Relaxed crystal structures

KBa2Bi2O7 (I4mm), relaxed in r2SCAN:
{"group": "I4mm", "cell": {"a": 4.296, "c": 21.995}, "sites": [["K", "2a", 0, 0, 0], ["Ba", "2a", 0, 0, 0.1821], ["Ba", "2a", 0, 0, 0.3766], ["Bi", "2a", 0, 0, 0.5835], ["Bi", "2a", 0, 0, 0.7842], ["O", "2a", 0, 0, 0.4899], ["O", "2a", 0, 0, 0.6874], ["O", "2a", 0, 0, 0.8789], ["O", "4b", 0, 0.5, 0.0956], ["O", "4b", 0, 0.5, 0.2833]]}

Sr2BiAlO6 (R-3), relaxed in r2SCAN:
{"group": "R-3", "cell": {"a": 5.64, "c": 13.647}, "sites": [["Al", "3a", 0, 0, 0], ["Bi", "3b", 0, 0, 0.5], ["Sr", "6c", 0, 0, 0.2489], ["O", "18f", 0.2086, 0.3189, 0.0802]]}

Sr2BiAlO6 (C2/m), relaxed in r2SCAN:
{"group": "C2/m", "cell": {"a": 9.73, "b": 5.607, "c": 5.658, "beta": 125.73}, "sites": [["Al", "2a", 0, 0, 0], ["Bi", "2d", 0, 0.5, 0.5], ["Sr", "4i", 0.2512, 0, 0.7473], ["O", "4i", 0.2393, 0, 0.1802], ["O", "8j", 0.9683, 0.2405, 0.7289]]}

BiMg2AlO6 (R3), relaxed in r2SCAN:
{"group": "R3", "cell": {"a": 5.156, "c": 13.948}, "sites": [["Bi", "3a", 0, 0, 0.155], ["Mg", "3a", 0, 0, 0.3624], ["Mg", "3a", 0, 0, 0.6485], ["Al", "3a", 0, 0, 0.8578], ["O", "9b", 0.3297, 0.0337, 0.2561], ["O", "9b", 0.719, 0.0123, 0.7619]]}

BiMg2AlO6 (R3), relaxed in r2SCAN:
{"group": "R3", "cell": {"a": 5.16, "c": 13.778}, "sites": [["Bi", "3a", 0, 0, 0.16], ["Mg", "3a", 0, 0, 0.3684], ["Al", "3a", 0, 0, 0.6614], ["Mg", "3a", 0, 0, 0.8725], ["O", "9b", 0.2999, 0.9743, 0.2648], ["O", "9b", 0.711, 0.9969, 0.7584]]}

BiMg2AlO6 (C2/m), relaxed in r2SCAN:
{"group": "C2/m", "cell": {"a": 5.247, "b": 9.363, "c": 4.83, "beta": 107.16}, "sites": [["Bi", "2a", 0, 0, 0], ["Mg", "4g", 0, 0.3275, 0], ["Al", "2d", 0, 0.5, 0.5], ["O", "4i", 0.7055, 0, 0.2441], ["O", "8j", 0.257, 0.1503, 0.2447]]}

BiMg2AlO6 (C2), relaxed in r2SCAN:
{"group": "C2", "cell": {"a": 5.328, "b": 8.966, "c": 5.467, "beta": 116.1}, "sites": [["Bi", "2a", 0, 0.3333, 0], ["Al", "2a", 0, 0.6766, 0], ["Mg", "4c", 0.1597, 0.007, 0.3505], ["O", "4c", 0.7414, 0.014, 0.2479], ["O", "4c", 0.2936, 0.1699, 0.2058], ["O", "4c", 0.2588, 0.8253, 0.2145]]}
